Relaxed crystal structures

MgHgS2 (P-4m2), relaxed in HSE06:
{"group": "P-4m2", "cell": {"a": 4.119, "c": 5.711}, "sites": [["Mg", "1a", 0, 0, 0], ["Hg", "1c", 0.5, 0.5, 0.5], ["S", "2g", 0, 0.5, 0.2344]]}

CsYHgSe3 (Cmcm), relaxed in HSE06:
{"group": "Cmcm", "cell": {"a": 4.274, "b": 16.272, "c": 11.121}, "sites": [["Cs", "4c", 0, 0.2564, 0.25], ["Y", "4a", 0, 0, 0], ["Hg", "4c", 0, 0.5452, 0.25], ["Se", "4c", 0, 0.9406, 0.25], ["Se", "8f", 0, 0.3824, 0.5423]]}

CsNdHgSe3 (Cmcm), relaxed in HSE06:
{"group": "Cmcm", "cell": {"a": 4.38, "b": 16.216, "c": 11.361}, "sites": [["Cs", "4c", 0, 0.2569, 0.25], ["Nd", "4a", 0, 0, 0], ["Hg", "4c", 0, 0.5433, 0.25], ["Se", "4c", 0, 0.9395, 0.25], ["Se", "8f", 0, 0.3792, 0.5492]]}

Hg4CdSe5 (I-4m2), relaxed in HSE06:
{"group": "I-4m2", "cell": {"a": 4.365, "c": 30.834}, "sites": [["Hg", "4e", 0, 0, 0.1998], ["Hg", "4e", 0, 0, 0.4004], ["Cd", "2a", 0, 0, 0], ["Se", "2c", 0, 0.5, 0.25], ["Se", "4f", 0, 0.5, 0.0494], ["Se", "4f", 0, 0.5, 0.6497]]}

Hg3Se2S (Cc), relaxed in HSE06:
{"group": "Cc", "cell": {"a": 7.459, "b": 12.927, "c": 7.457, "beta": 109.44}, "sites": [["Hg", "4a", 0, 0.078, 0], ["Hg", "4a", 0.0024, 0.2435, 0.5129], ["Hg", "4a", 0.0137, 0.4167, 0.0144], ["Se", "4a", 0.3799, 0.0844, 0.1343], ["Se", "4a", 0.381, 0.2522, 0.6337], ["S", "4a", 0.3799, 0.4187, 0.1339]]}

MgHgTe2 (P-4m2), relaxed in HSE06:
{"group": "P-4m2", "cell": {"a": 4.621, "c": 6.468}, "sites": [["Mg", "1a", 0, 0, 0], ["Hg", "1c", 0.5, 0.5, 0.5], ["Te", "2g", 0, 0.5, 0.244]]}
